Relaxed structures from a DFT study of Co(iPr-dad)2 adsorbed on Co/Si-terminated CoSi(100) precovered with 20.5 Co per nm²

They can include metastable forms and reference structures, such as a clean host or a free molecule. Learned potentials proposed many of the starting structures, and made any amorphous part.

A slab (C16Co97H32N4Si64, net moment 52.7 μB), relaxed in rev-vdW-DF2 with the first 64 atoms held:
213
Lattice="12.4992 0 0 0 12.4992 0 0 0 30" pbc="T T F"
Co 0 2.219 6
Co 6.25 2.219 6
Co 3.125 5.344 6
Co 9.374 5.344 6
Co 0 8.469 6
Co 6.25 8.469 6
Co 3.125 11.594 6
Co 9.374 11.594 6
Si 0.983 0 6.055
Si 7.232 0 6.055
Si 4.107 3.125 6.055
Si 10.357 3.125 6.055
Si 0.983 6.25 6.055
Si 7.232 6.25 6.055
Si 4.107 9.374 6.055
Si 10.357 9.374 6.055
Si 4.687 0.58 6.874
Si 10.937 0.58 6.874
Co 2.468 1.562 6.929
Co 8.718 1.562 6.929
Si 1.562 3.704 6.874
Si 7.812 3.704 6.874
Co 5.593 4.687 6.929
Co 11.842 4.687 6.929
Si 4.687 6.829 6.874
Si 10.937 6.829 6.874
Co 2.468 7.812 6.929
Co 8.718 7.812 6.929
Si 1.562 9.954 6.874
Si 7.812 9.954 6.874
Co 5.593 10.937 6.929
Co 11.842 10.937 6.929
Co 4.687 2.468 8.21
Co 10.937 2.468 8.21
Co 1.562 5.593 8.21
Co 7.812 5.593 8.21
Co 4.687 8.718 8.21
Co 10.937 8.718 8.21
Co 1.562 11.842 8.21
Co 7.812 11.842 8.21
Si 0.58 1.562 8.264
Si 6.829 1.562 8.264
Si 3.704 4.687 8.264
Si 9.954 4.687 8.264
Si 0.58 7.812 8.264
Si 6.829 7.812 8.264
Si 3.704 10.937 8.264
Si 9.954 10.937 8.264
Co 5.344 0 9.139
Co 11.594 0 9.139
Si 3.125 0.983 9.084
Si 9.374 0.983 9.084
Co 2.219 3.125 9.139
Co 8.469 3.125 9.139
Si 0 4.107 9.084
Si 6.25 4.107 9.084
Co 5.344 6.25 9.139
Co 11.594 6.25 9.139
Si 3.125 7.232 9.084
Si 9.374 7.232 9.084
Co 2.219 9.374 9.139
Co 8.469 9.374 9.139
Si 0 10.357 9.084
Si 6.25 10.357 9.084
Co 0.006 2.217 10.42
Co 6.248 2.211 10.427
Co 3.129 5.338 10.425
Co 9.378 5.339 10.424
Co 0.005 8.464 10.424
Co 6.252 8.467 10.421
Co 3.134 11.595 10.428
Co 9.376 11.588 10.419
Si 4.114 3.117 10.479
Si 10.364 3.127 10.472
Si 0.989 6.247 10.473
Si 7.238 6.245 10.474
Si 4.113 9.385 10.476
Si 10.364 9.371 10.47
Si 0.997 12.498 10.475
Si 7.235 12.495 10.47
Si 4.67 0.572 11.323
Si 10.93 0.575 11.287
Co 8.728 1.554 11.339
Si 1.556 3.695 11.301
Si 7.798 3.697 11.296
Co 5.606 4.678 11.347
Si 4.677 6.823 11.293
Si 10.926 6.822 11.295
Co 2.479 7.808 11.341
Co 8.727 7.804 11.34
Si 7.796 9.947 11.292
Si 1.556 9.952 11.293
Co 11.854 10.931 11.336
Co 2.491 1.551 11.358
Co 11.854 4.681 11.35
Co 5.591 10.944 11.366
Co 4.699 2.46 12.63
Co 10.96 2.466 12.602
Co 1.578 5.592 12.61
Co 7.827 5.586 12.612
Co 4.712 8.723 12.601
Co 10.955 8.713 12.605
Co 1.597 11.836 12.609
Co 7.834 11.834 12.6
Si 0.614 1.509 12.684
Si 6.848 1.501 12.684
Si 3.733 4.623 12.7
Si 9.975 4.638 12.712
Si 0.601 7.762 12.707
Si 6.851 7.763 12.697
Si 9.979 10.882 12.69
Si 3.734 10.918 12.77
Co 11.548 0.003 13.484
Si 9.41 1.013 13.537
Co 2.177 3.117 13.495
Co 8.414 3.121 13.492
Co 5.293 6.249 13.497
Co 11.53 6.256 13.503
Si 3.159 7.288 13.541
Co 2.156 9.379 13.49
Co 8.413 9.374 13.492
Si 0.027 10.4 13.545
Co 5.284 0.04 13.577
Si 0.032 4.144 13.57
Si 6.273 4.153 13.59
Si 9.399 7.273 13.556
Si 6.277 10.409 13.575
Si 3.16 1.062 13.687
Co 6.299 2.193 14.747
Co 0.072 2.195 14.773
Co 3.18 5.388 14.756
Co 9.427 5.371 14.815
Co 0.06 8.499 14.808
Co 6.328 8.475 14.802
Co 9.457 11.592 14.79
Co 3.225 11.657 14.896
Co 10.324 3.079 14.982
Co 0.92 6.211 14.992
Co 7.149 6.175 15.017
Co 4.066 9.336 14.955
Co 10.292 9.309 14.998
Co 0.942 12.428 14.988
Co 7.219 12.415 14.983
Co 4.025 3.02 15.061
Co 8.62 1.624 15.575
Co 1.553 3.94 15.647
Co 11.713 4.767 15.622
Co 8.603 7.841 15.628
Co 2.357 7.889 15.599
Co 5.478 11.023 15.63
Co 11.728 10.992 15.615
Co 10.926 0.779 15.665
Co 7.818 3.89 15.674
Co 5.424 4.764 15.653
Co 4.68 7.046 15.676
Co 10.941 7.037 15.71
Co 7.83 10.138 15.685
Co 1.575 10.164 15.675
Co 2.297 1.537 15.859
Co 4.796 0.803 15.975
C 4.246 3.163 17.062
C 2.76 3.13 17.201
H 0.271 2.002 17.25
H 6.802 2.697 17.266
H 2.287 4.133 17.425
H 4.695 4.114 17.46
H 4.594 10.688 17.455
N 4.879 1.962 17.571
H 6.897 0.173 17.668
N 2.266 1.989 17.852
C 6.247 2.205 18.114
H 0.669 12.295 18.111
C 0.806 1.952 18.225
H 3.544 8.589 18.195
H 6.101 8.948 18.205
Co 3.614 0.853 18.535
C 6.989 0.927 18.466
H 2.471 9.982 18.491
C 4.598 10.452 18.548
H 8.061 1.154 18.59
H 0.623 4.109 18.644
C 0.461 0.601 18.833
C 3.42 9.509 18.79
H 6.771 10.494 18.785
H 11.667 3.151 18.894
C 5.932 9.79 18.894
C 0.261 3.141 19.024
H 11.885 0.571 19.072
H 5.72 4.08 19.151
N 4.353 11.735 19.227
C 6.297 3.157 19.304
H 6.612 0.499 19.405
H 7.344 3.453 19.47
H 1.036 0.397 19.747
H 3.355 9.238 19.857
H 5.942 9.389 19.919
H 0.467 3.081 20.098
H 5.936 2.648 20.205
H 2.512 3.1 20.204
N 3.512 1.295 20.373
C 4.543 11.749 20.549
C 2.933 2.499 21.019
H 4.622 3.903 21.12
H 4.969 10.902 21.09
C 4.11 0.413 21.182
H 1.102 1.384 21.518
C 3.926 3.384 21.785
C 1.808 2.082 21.982
H 4.224 0.59 22.253
H 1.253 2.97 22.319
H 3.362 4.149 22.339
H 4.507 2.806 22.518
H 2.23 1.595 22.874

A slab (C16Co97H32N4Si64, net moment 52.2 μB), relaxed in rev-vdW-DF2 with the first 64 atoms held:
213
Lattice="12.4992 0 0 0 12.4992 0 0 0 30" pbc="T T F"
Co 0 2.219 6
Co 6.25 2.219 6
Co 3.125 5.344 6
Co 9.374 5.344 6
Co 0 8.469 6
Co 6.25 8.469 6
Co 3.125 11.594 6
Co 9.374 11.594 6
Si 0.983 0 6.055
Si 7.232 0 6.055
Si 4.107 3.125 6.055
Si 10.357 3.125 6.055
Si 0.983 6.25 6.055
Si 7.232 6.25 6.055
Si 4.107 9.374 6.055
Si 10.357 9.374 6.055
Si 4.687 0.58 6.874
Si 10.937 0.58 6.874
Co 2.468 1.562 6.929
Co 8.718 1.562 6.929
Si 1.562 3.704 6.874
Si 7.812 3.704 6.874
Co 5.593 4.687 6.929
Co 11.842 4.687 6.929
Si 4.687 6.829 6.874
Si 10.937 6.829 6.874
Co 2.468 7.812 6.929
Co 8.718 7.812 6.929
Si 1.562 9.954 6.874
Si 7.812 9.954 6.874
Co 5.593 10.937 6.929
Co 11.842 10.937 6.929
Co 4.687 2.468 8.21
Co 10.937 2.468 8.21
Co 1.562 5.593 8.21
Co 7.812 5.593 8.21
Co 4.687 8.718 8.21
Co 10.937 8.718 8.21
Co 1.562 11.842 8.21
Co 7.812 11.842 8.21
Si 0.58 1.562 8.264
Si 6.829 1.562 8.264
Si 3.704 4.687 8.264
Si 9.954 4.687 8.264
Si 0.58 7.812 8.264
Si 6.829 7.812 8.264
Si 3.704 10.937 8.264
Si 9.954 10.937 8.264
Co 5.344 0 9.139
Co 11.594 0 9.139
Si 3.125 0.983 9.084
Si 9.374 0.983 9.084
Co 2.219 3.125 9.139
Co 8.469 3.125 9.139
Si 0 4.107 9.084
Si 6.25 4.107 9.084
Co 5.344 6.25 9.139
Co 11.594 6.25 9.139
Si 3.125 7.232 9.084
Si 9.374 7.232 9.084
Co 2.219 9.374 9.139
Co 8.469 9.374 9.139
Si 0 10.357 9.084
Si 6.25 10.357 9.084
Co 0.006 2.212 10.42
Co 6.254 2.213 10.422
Co 3.133 5.342 10.421
Co 9.376 5.344 10.422
Co 6.262 8.473 10.429
Co 12.491 8.463 10.426
Co 3.129 11.588 10.423
Co 9.376 11.583 10.427
Si 4.116 3.124 10.469
Si 10.366 3.12 10.464
Si 0.989 6.248 10.465
Si 7.242 6.263 10.485
Si 4.118 9.374 10.476
Si 10.356 9.365 10.489
Si 0.989 12.496 10.473
Si 7.239 12.492 10.473
Si 4.676 0.572 11.294
Si 10.925 0.566 11.291
Co 2.48 1.557 11.341
Co 8.728 1.557 11.34
Si 1.556 3.696 11.29
Si 7.8 3.704 11.29
Co 5.609 4.684 11.338
Co 11.858 4.678 11.329
Si 4.686 6.828 11.293
Si 10.909 6.829 11.307
Co 2.479 7.805 11.338
Si 1.548 9.949 11.289
Si 7.807 9.94 11.325
Co 11.852 10.925 11.345
Co 8.72 7.816 11.384
Co 5.604 10.929 11.357
Co 4.708 2.466 12.603
Co 10.966 2.463 12.592
Co 1.588 5.588 12.595
Co 7.841 5.594 12.616
Co 4.721 8.714 12.611
Co 1.58 11.839 12.607
Co 7.827 11.836 12.613
Si 0.607 1.514 12.699
Si 6.851 1.512 12.694
Si 3.734 4.638 12.693
Si 9.98 4.639 12.672
Si 0.59 7.755 12.68
Co 10.925 8.708 12.65
Si 3.726 10.89 12.715
Si 9.974 10.864 12.711
Si 6.873 7.784 12.773
Co 5.283 0.008 13.499
Si 9.412 1.032 13.542
Co 2.172 3.132 13.499
Co 8.417 3.132 13.488
Si 0.035 4.143 13.537
Co 11.547 6.232 13.475
Co 5.296 6.253 13.488
Si 3.157 7.264 13.538
Co 2.156 9.371 13.474
Co 11.545 12.489 13.485
Si 3.152 1.028 13.556
Si 6.28 4.151 13.551
Co 8.416 9.401 13.596
Si 0.017 10.395 13.566
Si 6.287 10.398 13.584
Si 9.389 7.316 13.721
Co 0.094 2.247 14.805
Co 6.324 2.23 14.794
Co 3.197 5.346 14.791
Co 9.472 5.297 14.769
Co 0.071 8.468 14.756
Co 3.2 11.633 14.824
Co 9.425 11.633 14.756
Co 6.327 8.53 14.88
Co 4.048 9.356 14.947
Co 4.066 3.061 14.996
Co 10.313 3.053 14.976
Co 0.932 6.176 14.981
Co 7.213 6.211 14.984
Co 0.918 12.443 14.996
Co 7.173 12.438 14.971
Co 10.225 9.264 15.193
Co 10.962 0.804 15.645
Co 2.36 1.613 15.632
Co 8.592 1.635 15.596
Co 11.761 4.697 15.61
Co 5.481 4.767 15.603
Co 4.683 7.048 15.635
Co 10.982 6.998 15.631
Co 2.334 7.888 15.57
Co 11.694 11.012 15.618
Co 4.699 0.786 15.707
Co 1.594 3.901 15.71
Co 7.801 3.919 15.676
Co 1.563 10.159 15.654
Co 5.513 10.996 15.65
Co 8.434 7.857 15.932
Co 7.844 10.228 15.968
C 10.335 9.894 17.105
H 9.112 12.492 17.134
C 10.395 8.426 17.183
H 5.07 8.55 17.29
H 9.46 5.731 17.38
H 11.387 8.005 17.46
N 9.078 10.437 17.546
H 11.26 10.4 17.486
N 9.235 7.799 17.712
H 2.983 9.623 18.012
C 9.114 11.842 18.057
H 11.229 12.425 18.109
H 3.34 7.06 18.211
H 6.954 11.951 18.195
H 11.572 6.033 18.327
C 9.414 6.404 18.263
Co 7.926 9.078 18.324
H 4.355 10.721 18.274
H 7.281 6.107 18.422
C 4.856 8.6 18.381
C 3.902 9.772 18.605
H 4.945 6.436 18.667
C 4.24 7.267 18.815
C 7.837 12.197 18.806
C 10.397 12.223 18.807
H 7.823 0.783 18.991
C 8.178 5.987 19.046
C 10.734 6.213 19.021
N 6.162 8.846 19.024
H 8.268 4.923 19.312
H 10.223 0.65 19.373
H 10.733 11.447 19.506
H 10.991 7.077 19.646
H 10.659 5.327 19.668
H 3.62 9.867 19.665
H 7.75 11.667 19.764
H 3.936 7.281 19.874
H 8.042 6.575 19.965
H 10.426 9.364 20.068
N 8.36 9.202 20.192
C 6.09 8.93 20.359
H 5.148 8.843 20.902
C 9.67 9.332 20.869
C 7.305 9.12 21.002
H 9.43 11.501 21.167
H 9.749 7.175 21.298
C 9.761 10.614 21.714
C 9.96 8.131 21.786
H 10.799 10.774 22.041
H 11.016 8.14 22.094
H 7.397 9.179 22.089
H 9.139 10.521 22.617
H 9.348 8.187 22.698

A slab (C16Co97H32N4Si64, net moment 51.7 μB), relaxed in rev-vdW-DF2 with the first 64 atoms held:
213
Lattice="12.4992 0 0 0 12.4992 0 0 0 30" pbc="T T F"
Co 0 2.219 6
Co 6.25 2.219 6
Co 3.125 5.344 6
Co 9.374 5.344 6
Co 0 8.469 6
Co 6.25 8.469 6
Co 3.125 11.594 6
Co 9.374 11.594 6
Si 0.983 0 6.055
Si 7.232 0 6.055
Si 4.107 3.125 6.055
Si 10.357 3.125 6.055
Si 0.983 6.25 6.055
Si 7.232 6.25 6.055
Si 4.107 9.374 6.055
Si 10.357 9.374 6.055
Si 4.687 0.58 6.874
Si 10.937 0.58 6.874
Co 2.468 1.562 6.929
Co 8.718 1.562 6.929
Si 1.562 3.704 6.874
Si 7.812 3.704 6.874
Co 5.593 4.687 6.929
Co 11.842 4.687 6.929
Si 4.687 6.829 6.874
Si 10.937 6.829 6.874
Co 2.468 7.812 6.929
Co 8.718 7.812 6.929
Si 1.562 9.954 6.874
Si 7.812 9.954 6.874
Co 5.593 10.937 6.929
Co 11.842 10.937 6.929
Co 4.687 2.468 8.21
Co 10.937 2.468 8.21
Co 1.562 5.593 8.21
Co 7.812 5.593 8.21
Co 4.687 8.718 8.21
Co 10.937 8.718 8.21
Co 1.562 11.842 8.21
Co 7.812 11.842 8.21
Si 0.58 1.562 8.264
Si 6.829 1.562 8.264
Si 3.704 4.687 8.264
Si 9.954 4.687 8.264
Si 0.58 7.812 8.264
Si 6.829 7.812 8.264
Si 3.704 10.937 8.264
Si 9.954 10.937 8.264
Co 5.344 0 9.139
Co 11.594 0 9.139
Si 3.125 0.983 9.084
Si 9.374 0.983 9.084
Co 2.219 3.125 9.139
Co 8.469 3.125 9.139
Si 0 4.107 9.084
Si 6.25 4.107 9.084
Co 5.344 6.25 9.139
Co 11.594 6.25 9.139
Si 3.125 7.232 9.084
Si 9.374 7.232 9.084
Co 2.219 9.374 9.139
Co 8.469 9.374 9.139
Si 0 10.357 9.084
Si 6.25 10.357 9.084
Co 0.013 2.221 10.43
Co 6.245 2.214 10.427
Co 3.124 5.332 10.426
Co 9.379 5.338 10.421
Co 0.004 8.463 10.42
Co 6.256 8.464 10.421
Co 3.128 11.593 10.421
Co 9.382 11.595 10.422
Si 0.994 0.012 10.481
Si 7.239 0.004 10.471
Si 4.105 3.114 10.487
Si 10.369 3.122 10.476
Si 0.988 6.24 10.476
Si 7.239 6.251 10.468
Si 4.116 9.37 10.466
Si 10.365 9.375 10.468
Si 4.663 0.579 11.306
Si 10.934 0.579 11.302
Co 8.728 1.559 11.349
Si 1.56 3.688 11.326
Si 7.802 3.7 11.286
Co 5.595 4.676 11.333
Si 4.671 6.817 11.287
Si 10.926 6.82 11.292
Co 2.475 7.803 11.342
Co 8.727 7.81 11.341
Si 1.552 9.951 11.287
Si 7.806 9.951 11.29
Co 5.611 10.93 11.331
Co 11.855 10.938 11.338
Co 2.477 1.563 11.379
Co 11.861 4.673 11.357
Co 4.677 2.455 12.641
Co 10.971 2.467 12.614
Co 1.58 5.585 12.618
Co 7.83 5.595 12.597
Co 4.712 8.707 12.595
Co 10.957 8.717 12.598
Co 1.597 11.841 12.608
Co 7.841 11.846 12.604
Si 6.841 1.514 12.704
Si 3.723 4.615 12.724
Si 9.978 4.635 12.701
Si 0.598 7.759 12.7
Si 6.853 7.764 12.705
Si 3.733 10.886 12.667
Si 9.987 10.893 12.695
Si 0.627 1.528 12.753
Co 11.547 0.021 13.511
Co 8.404 3.132 13.488
Si 6.28 4.13 13.505
Co 5.28 6.236 13.475
Co 11.524 6.249 13.485
Si 3.156 7.258 13.545
Co 2.171 9.376 13.486
Co 8.419 9.384 13.496
Si 0.037 10.4 13.528
Si 6.284 10.4 13.533
Co 5.294 12.49 13.482
Si 9.409 1.027 13.566
Co 2.179 3.143 13.582
Si 0.052 4.134 13.602
Si 9.4 7.28 13.558
Si 3.142 1.072 13.74
Co 6.276 2.251 14.79
Co 3.178 5.359 14.82
Co 9.424 5.364 14.795
Co 0.076 8.49 14.801
Co 6.338 8.514 14.81
Co 3.225 11.53 14.766
Co 9.455 11.592 14.787
Co 0.068 2.216 14.857
Co 10.303 3.07 14.967
Co 0.915 6.196 14.955
Co 7.169 6.224 14.967
Co 4.065 9.283 14.978
Co 10.309 9.321 14.989
Co 7.183 12.435 14.988
Co 1.001 12.462 14.974
Co 3.977 3.009 15.251
Co 5.514 4.731 15.535
Co 4.733 0.705 15.639
Co 8.541 1.669 15.599
Co 11.673 4.771 15.607
Co 2.355 7.869 15.597
Co 8.606 7.877 15.637
Co 5.523 10.925 15.615
Co 11.774 10.983 15.56
Co 10.888 0.795 15.695
Co 7.812 3.922 15.686
Co 4.728 7.028 15.654
Co 10.92 7.059 15.67
Co 1.572 10.149 15.681
Co 7.847 10.159 15.711
Co 1.512 3.943 15.883
Co 2.242 1.597 15.963
H 0.916 6.023 17.241
C 3.748 3.042 17.275
C 2.965 4.289 17.32
H 3.523 5.235 17.328
H 4.687 0.631 17.526
H 10.316 0.114 17.557
H 11.201 1.732 17.624
H 2.504 11.746 17.634
H 4.772 3.107 17.677
H 0.323 12.382 17.674
N 2.989 1.896 17.759
N 1.718 4.226 17.915
H 11.541 4.684 18.035
C 10.958 0.795 18.172
C 1.038 5.528 18.232
C 3.862 0.814 18.291
H 11.469 10.573 18.476
C 3.142 11.991 18.499
C 12.239 0.075 18.596
H 3.884 11.184 18.597
Co 1.435 2.511 18.728
C 12.139 5.266 18.764
H 2.898 6.54 18.848
H 1.455 7.556 18.78
H 11.615 6.22 18.934
H 10.338 1.093 19.034
C 1.819 6.555 19.065
C 11.928 11.224 19.239
N 0.532 1.001 19.404
H 2.531 12.023 19.411
H 5.15 2.154 19.459
C 4.606 1.205 19.564
H 0.343 10.728 19.597
H 12.161 4.691 19.701
H 5.34 0.422 19.807
H 1.671 6.448 20.146
H 11.215 11.308 20.074
H 2.648 4.677 20.343
H 3.893 1.285 20.396
N 1.597 2.912 20.55
C 0.529 0.889 20.735
C 2.334 4.036 21.172
H 0.05 0.062 21.258
H 4.348 3.178 21.276
C 1.174 1.943 21.377
H 0.461 5.094 21.612
C 3.599 3.626 21.937
C 1.405 4.826 22.105
H 4.046 4.522 22.393
H 1.9 5.75 22.437
H 1.338 1.988 22.455
H 3.376 2.916 22.746
H 1.164 4.236 23.002

A slab (C16Co97H32N4Si64, net moment 52.3 μB), relaxed in rev-vdW-DF2 with the first 64 atoms held:
213
Lattice="12.4992 0 0 0 12.4992 0 0 0 30" pbc="T T F"
Co 0 2.219 6
Co 6.25 2.219 6
Co 3.125 5.344 6
Co 9.374 5.344 6
Co 0 8.469 6
Co 6.25 8.469 6
Co 3.125 11.594 6
Co 9.374 11.594 6
Si 0.983 0 6.055
Si 7.232 0 6.055
Si 4.107 3.125 6.055
Si 10.357 3.125 6.055
Si 0.983 6.25 6.055
Si 7.232 6.25 6.055
Si 4.107 9.374 6.055
Si 10.357 9.374 6.055
Si 4.687 0.58 6.874
Si 10.937 0.58 6.874
Co 2.468 1.562 6.929
Co 8.718 1.562 6.929
Si 1.562 3.704 6.874
Si 7.812 3.704 6.874
Co 5.593 4.687 6.929
Co 11.842 4.687 6.929
Si 4.687 6.829 6.874
Si 10.937 6.829 6.874
Co 2.468 7.812 6.929
Co 8.718 7.812 6.929
Si 1.562 9.954 6.874
Si 7.812 9.954 6.874
Co 5.593 10.937 6.929
Co 11.842 10.937 6.929
Co 4.687 2.468 8.21
Co 10.937 2.468 8.21
Co 1.562 5.593 8.21
Co 7.812 5.593 8.21
Co 4.687 8.718 8.21
Co 10.937 8.718 8.21
Co 1.562 11.842 8.21
Co 7.812 11.842 8.21
Si 0.58 1.562 8.264
Si 6.829 1.562 8.264
Si 3.704 4.687 8.264
Si 9.954 4.687 8.264
Si 0.58 7.812 8.264
Si 6.829 7.812 8.264
Si 3.704 10.937 8.264
Si 9.954 10.937 8.264
Co 5.344 0 9.139
Co 11.594 0 9.139
Si 3.125 0.983 9.084
Si 9.374 0.983 9.084
Co 2.219 3.125 9.139
Co 8.469 3.125 9.139
Si 0 4.107 9.084
Si 6.25 4.107 9.084
Co 5.344 6.25 9.139
Co 11.594 6.25 9.139
Si 3.125 7.232 9.084
Si 9.374 7.232 9.084
Co 2.219 9.374 9.139
Co 8.469 9.374 9.139
Si 0 10.357 9.084
Si 6.25 10.357 9.084
Co 0.005 2.214 10.421
Co 6.243 2.208 10.433
Co 3.13 5.338 10.42
Co 9.379 5.338 10.423
Co 0.004 8.466 10.421
Co 6.255 8.469 10.42
Co 3.134 11.596 10.431
Co 9.375 11.59 10.422
Si 0.996 -0.001 10.481
Si 4.112 3.11 10.485
Si 10.364 3.123 10.472
Si 0.989 6.248 10.467
Si 7.24 6.246 10.472
Si 4.116 9.386 10.473
Si 10.364 9.374 10.47
Si 7.233 12.496 10.475
Si 4.666 0.573 11.337
Si 10.929 0.573 11.291
Co 8.724 1.553 11.344
Si 1.551 3.696 11.289
Si 7.799 3.696 11.293
Co 5.609 4.674 11.34
Co 11.85 4.68 11.347
Si 4.681 6.822 11.287
Si 10.926 6.822 11.293
Co 2.481 7.808 11.333
Co 8.729 7.806 11.339
Si 7.798 9.949 11.295
Si 1.556 9.954 11.293
Co 11.853 10.931 11.341
Co 2.492 1.549 11.358
Co 5.593 10.945 11.368
Co 10.965 2.462 12.603
Co 1.577 5.597 12.596
Co 7.831 5.588 12.61
Co 4.718 8.719 12.593
Co 10.956 8.713 12.604
Co 1.595 11.836 12.617
Co 7.834 11.835 12.608
Si 0.62 1.511 12.698
Si 6.839 1.5 12.7
Co 4.677 2.457 12.658
Si 3.734 4.633 12.681
Si 9.978 4.635 12.709
Si 0.603 7.76 12.693
Si 6.856 7.763 12.694
Si 9.98 10.884 12.7
Si 3.736 10.916 12.757
Co 11.546 0.006 13.495
Si 9.408 1.016 13.545
Co 2.179 3.142 13.457
Co 8.412 3.118 13.49
Co 5.298 6.241 13.487
Co 11.535 6.26 13.501
Si 3.164 7.278 13.525
Co 2.162 9.375 13.48
Co 8.414 9.374 13.497
Co 5.28 0.038 13.598
Si 0.041 4.146 13.565
Si 6.274 4.142 13.562
Si 9.402 7.271 13.554
Si 0.03 10.392 13.551
Si 6.278 10.409 13.577
Si 3.131 1.076 13.741
Co 3.192 5.375 14.747
Co 0.1 2.214 14.797
Co 6.267 2.199 14.758
Co 9.437 5.362 14.809
Co 0.071 8.468 14.795
Co 6.336 8.472 14.8
Co 9.46 11.603 14.803
Co 4.082 9.308 14.94
Co 3.238 11.626 14.882
Co 10.342 3.053 14.972
Co 0.932 6.167 14.987
Co 7.144 6.179 15.016
Co 10.303 9.316 14.995
Co 7.216 12.413 15.002
Co 0.942 12.461 14.996
Co 3.909 2.967 15.145
Co 8.602 1.634 15.587
Co 1.601 3.873 15.641
Co 5.449 4.69 15.62
Co 11.694 4.778 15.605
Co 8.605 7.841 15.624
Co 2.359 7.865 15.568
Co 5.497 10.992 15.649
Co 11.743 10.995 15.614
Co 10.938 0.781 15.689
Co 7.833 3.897 15.65
Co 4.696 7.014 15.667
Co 10.931 7.046 15.709
Co 7.841 10.134 15.7
Co 1.572 10.151 15.653
Co 4.803 0.754 16.025
Co 2.394 1.278 16.077
C 4.452 3.251 17.052
H 7.022 2.029 17.195
C 2.976 3.372 17.158
H 3.047 10.624 17.345
H 0.288 2.544 17.419
H 4.978 4.18 17.421
H 2.632 4.391 17.448
N 4.963 2.009 17.574
N 2.34 2.252 17.768
H 4.137 8.526 17.996
C 6.362 2.05 18.106
H 6.967 4.159 18.128
H 1.572 8.873 18.242
C 0.954 2.486 18.309
H 0.675 4.66 18.342
H 5.235 9.896 18.274
H 6.468 12.392 18.272
Co 3.57 0.937 18.401
C 3.115 10.385 18.427
H 0.561 0.368 18.485
C 4.293 9.43 18.608
C 6.73 3.346 18.838
H 0.958 10.468 18.75
C 6.697 0.782 18.88
C 1.79 9.756 18.867
C 0.808 3.823 19.047
H 7.778 0.771 19.094
C 0.488 1.275 19.104
N 3.365 11.675 19.095
H 11.931 1.415 19.381
H 7.632 3.179 19.443
H 5.931 3.707 19.497
H 12.408 3.795 19.681
H 1.672 4.049 19.684
H 4.409 9.123 19.66
H 6.141 0.705 19.823
H 1.82 9.425 19.917
H 1.08 1.117 20.016
H 3.881 3.426 20.132
N 3.713 1.363 20.267
C 3.451 11.592 20.43
C 3.848 2.674 20.938
H 3.365 10.645 20.965
C 3.639 0.305 21.077
H 6.018 2.434 21.222
H 1.692 2.786 21.359
C 5.134 2.768 21.775
C 2.65 2.974 21.854
H 5.298 3.807 22.096
H 3.707 0.395 22.163
H 2.676 4.026 22.175
H 5.048 2.15 22.681
H 2.692 2.349 22.758
